Relaxed structures: Y3PdZn3Si2

One point defect at a time was put into Y3PdZn3Si2: Zn-on-Si antisite; Zn vacancy; Y vacancy. The perfect cell has 27 atoms. Its lattice was held, and the atoms relaxed.

Y3PdZn3Si2 (P31m), relaxed in r2SCAN:
{"group": "P31m", "cell": {"a": 6.864, "c": 4.229}, "sites": [["Pd", "1a", 0, 0, 0.0007], ["Si", "2b", "1/3", "2/3", 0.4997], ["Y", "3c", 0, 0.4151, 0.9997], ["Zn", "3c", 0, 0.7591, 0.5003]]}

Y3PdZn3Si2 (P31m), relaxed in PBEsol:
{"group": "P31m", "cell": {"a": 6.763, "c": 4.22}, "sites": [["Pd", "1a", 0, 0, 0.0009], ["Si", "2b", "1/3", "2/3", 0.4995], ["Y", "3c", 0, 0.4161, 0.9995], ["Zn", "3c", 0, 0.7599, 0.5005]]}

Y3PdZn3Si2 (P31m), relaxed in r2SCAN+D3(BJ):
{"group": "P31m", "cell": {"a": 6.81, "c": 4.217}, "sites": [["Pd", "1a", 0, 0, 0.999], ["Si", "2b", "1/3", "2/3", 0.5004], ["Y", "3c", 0, 0.4155, 0.0005], ["Zn", "3c", 0, 0.7592, 0.4995]]}

A neutral Zn-on-Si antisite in Y3PdZn3Si2 (P31m), 27-atom cell, relaxed in r2SCAN:
{"group": "R3", "cell": {"a": 11.889, "c": 12.686}, "sites": [["Pd", "9b", 0.0005, 0.6679, 0.9999], ["Si", "3a", 0, 0, 0.1673], ["Si", "3a", 0, 0, 0.8326], ["Si", "9b", 0.0014, 0.3341, 0.5002], ["Y", "9b", 0.1942, 0.0563, 0.0001], ["Y", "9b", 0.1946, 0.4712, 0.9989], ["Y", "9b", 0.1946, 0.4709, 0.3346], ["Zn", "3a", 0, 0, 0.4999], ["Zn", "9b", 0.0781, 0.8261, 0.4998], ["Zn", "9b", 0.0798, 0.8272, 0.833], ["Zn", "9b", 0.0799, 0.827, 0.1669]]}

A neutral Zn-on-Si antisite in Y3PdZn3Si2 (P31m), 27-atom cell, relaxed in PBEsol:
{"group": "R3", "cell": {"a": 11.713, "c": 12.661}, "sites": [["Pd", "9b", 0.0002, 0.6677, 0], ["Si", "3a", 0, 0, 0.1677], ["Si", "3a", 0, 0, 0.8322], ["Si", "9b", 0.0011, 0.334, 0.5001], ["Y", "9b", 0.1937, 0.0554, 0], ["Y", "9b", 0.1938, 0.4707, 0.3347], ["Y", "9b", 0.194, 0.471, 0.9988], ["Zn", "3a", 0, 0, 0.4998], ["Zn", "9b", 0.0785, 0.8253, 0.5], ["Zn", "9b", 0.0796, 0.8265, 0.167], ["Zn", "9b", 0.0799, 0.8268, 0.8329]]}

A neutral Zn-on-Si antisite in Y3PdZn3Si2 (P31m), 27-atom cell, relaxed in r2SCAN+D3(BJ):
{"group": "R3", "cell": {"a": 11.795, "c": 12.652}, "sites": [["Pd", "9b", 0.0005, 0.6679, 0.6666], ["Si", "3a", 0, 0, 0.4992], ["Si", "3a", 0, 0, 0.834], ["Si", "9b", 0.0014, 0.3342, 0.1668], ["Y", "9b", 0.1939, 0.0559, 0.6668], ["Y", "9b", 0.1944, 0.471, 0.0011], ["Y", "9b", 0.1945, 0.4713, 0.6658], ["Zn", "3a", 0, 0, 0.1665], ["Zn", "9b", 0.0784, 0.8259, 0.1665], ["Zn", "9b", 0.0799, 0.827, 0.8336], ["Zn", "9b", 0.08, 0.8273, 0.4996]]}

A neutral Zn vacancy in Y3PdZn3Si2 (P31m), 27-atom cell, relaxed in r2SCAN:
26
Lattice="-3.4322 5.9447 4.2286 -3.4322 -5.9447 4.2286 6.8643 0 4.2286" pbc="T T T"
Zn 0.809 -1.487 2.147
Zn -1.638 0 2.053
Zn 0.809 1.487 2.147
Y -1.442 -2.459 4.223
Pd -0.023 0 4.208
Y 2.826 0 4.181
Y -1.442 2.459 4.223
Si 3.431 -1.98 6.326
Zn 0.788 -1.425 6.305
Zn 0.788 1.425 6.305
Si 3.431 1.98 6.326
Si -0.067 -3.892 6.359
Si -3.442 -1.975 6.352
Zn -1.656 0 6.382
Si -3.442 1.975 6.352
Si -0.067 3.892 6.359
Y 2.007 -3.507 8.421
Y 2.88 0 8.449
Y 2.007 3.507 8.421
Y -1.433 -2.411 8.505
Pd -6.752 0 8.474
Y -3.994 0 8.522
Pd 0.092 0 8.456
Y -1.433 2.411 8.505
Zn 0.875 -1.393 10.572
Zn 0.875 1.393 10.572

A neutral Zn vacancy in Y3PdZn3Si2 (P31m), 27-atom cell, relaxed in PBEsol:
26
Lattice="-3.3814 5.8567 4.2205 -3.3814 -5.8567 4.2205 6.7627 0 4.2205" pbc="T T T"
Zn 0.795 -1.449 2.135
Zn -1.612 0 2.058
Zn 0.795 1.449 2.135
Y -1.421 -2.431 4.214
Pd -0.02 0 4.204
Y 2.797 0 4.174
Y -1.421 2.431 4.214
Si -0.057 -3.844 6.345
Si -3.387 -1.945 6.339
Si 3.383 -1.949 6.315
Zn 0.782 -1.399 6.302
Zn 0.782 1.399 6.302
Si -3.387 1.945 6.339
Si 3.383 1.949 6.315
Si -0.057 3.844 6.345
Zn -1.624 0 6.361
Y 1.975 -3.445 8.409
Pd -6.669 0 8.447
Pd 0.071 0 8.448
Y 2.84 0 8.436
Y 1.975 3.445 8.409
Y -1.414 -2.39 8.484
Y -3.924 0 8.5
Y -1.414 2.39 8.484
Zn 0.847 -1.374 10.553
Zn 0.847 1.374 10.553

A neutral Zn vacancy in Y3PdZn3Si2 (P31m), 27-atom cell, relaxed in r2SCAN+D3(BJ):
26
Lattice="-3.4048 5.8973 4.2173 -3.4048 -5.8973 4.2173 6.8096 0 4.2173" pbc="T T T"
Zn -1.625 0 2.05
Zn 0.801 -1.47 2.138
Zn 0.801 1.47 2.138
Y -1.431 -2.442 4.212
Pd -0.022 0 4.199
Y 2.81 0 4.169
Y -1.431 2.442 4.212
Si -0.065 -3.864 6.342
Si -3.414 -1.96 6.335
Si 3.406 -1.963 6.309
Zn 0.783 -1.411 6.293
Zn 0.783 1.411 6.293
Si -3.414 1.96 6.335
Si 3.406 1.963 6.309
Si -0.065 3.864 6.342
Zn -1.643 0 6.363
Y 1.99 -3.477 8.396
Pd -6.704 0 8.441
Pd 0.082 0 8.443
Y 2.859 0 8.428
Y 1.99 3.477 8.396
Y -1.424 -2.397 8.484
Y -3.956 0 8.498
Y -1.424 2.397 8.484
Zn 0.866 -1.388 10.543
Zn 0.866 1.388 10.543

A neutral Y vacancy in Y3PdZn3Si2 (P31m), 27-atom cell, relaxed in r2SCAN:
26
Lattice="-3.4322 5.9447 4.2286 -3.4322 -5.9447 4.2286 6.8643 0 4.2286" pbc="T T T"
Zn 0.844 -1.439 2.125
Zn -1.648 0 2.108
Zn 0.844 1.439 2.125
Y -1.422 -2.55 4.223
Pd -0.038 0 4.197
Y 2.79 0 4.242
Y -1.422 2.55 4.223
Si -3.426 -1.972 6.335
Si 3.423 -1.99 6.338
Zn 0.805 -1.434 6.328
Zn 0.805 1.434 6.328
Si -3.426 1.972 6.335
Si 3.423 1.99 6.338
Si -0.016 -3.984 6.355
Zn -1.661 0 6.355
Si -0.016 3.984 6.355
Y 2.902 0 8.448
Y 1.994 -3.466 8.457
Y -1.468 -2.396 8.467
Pd -6.789 0 8.474
Pd 0.06 0 8.468
Y -1.468 2.396 8.467
Y 1.994 3.466 8.457
Zn 0.869 -1.397 10.575
Zn -1.68 0 10.561
Zn 0.869 1.397 10.575

A neutral Y vacancy in Y3PdZn3Si2 (P31m), 27-atom cell, relaxed in PBEsol:
26
Lattice="-3.3814 5.8567 4.2205 -3.3814 -5.8567 4.2205 6.7627 0 4.2205" pbc="T T T"
Zn 0.818 -1.419 2.134
Zn -1.615 0 2.097
Zn 0.818 1.419 2.134
Y -1.41 -2.526 4.22
Pd -0.046 0 4.201
Y 2.754 0 4.242
Y -1.41 2.526 4.22
Si -0.019 -3.938 6.339
Si 3.372 -1.968 6.324
Si -3.384 -1.929 6.327
Zn 0.792 -1.422 6.313
Zn -1.633 0 6.344
Zn 0.792 1.422 6.313
Si -3.384 1.929 6.327
Si 3.372 1.968 6.324
Si -0.019 3.938 6.339
Y 1.966 -3.423 8.44
Y -1.45 -2.368 8.446
Pd 0.065 0 8.438
Y 2.867 0 8.417
Y -1.45 2.368 8.446
Y 1.966 3.423 8.44
Pd -6.646 0 8.461
Zn 0.847 -1.38 10.545
Zn 0.847 1.38 10.545
Zn -1.626 0 10.555

A neutral Y vacancy in Y3PdZn3Si2 (P31m), 27-atom cell, relaxed in r2SCAN+D3(BJ):
26
Lattice="-3.4048 5.8973 4.2173 -3.4048 -5.8973 4.2173 6.8096 0 4.2173" pbc="T T T"
Zn 0.834 -1.429 2.125
Zn -1.634 0 2.1
Zn 0.834 1.429 2.125
Y -1.415 -2.538 4.215
Pd -0.042 0 4.188
Y 2.772 0 4.234
Y -1.415 2.538 4.215
Si -0.017 -3.961 6.335
Si 3.396 -1.978 6.32
Si -3.403 -1.946 6.322
Zn 0.799 -1.428 6.308
Zn -1.65 0 6.34
Zn 0.799 1.428 6.308
Si -3.403 1.946 6.322
Si 3.396 1.978 6.32
Si -0.017 3.961 6.335
Y 1.978 -3.439 8.434
Y -1.459 -2.379 8.441
Pd 0.064 0 8.44
Y 2.883 0 8.42
Y -1.459 2.379 8.441
Y 1.978 3.439 8.434
Pd -6.712 0 8.454
Zn 0.86 -1.388 10.545
Zn -1.659 0 10.535
Zn 0.86 1.388 10.545
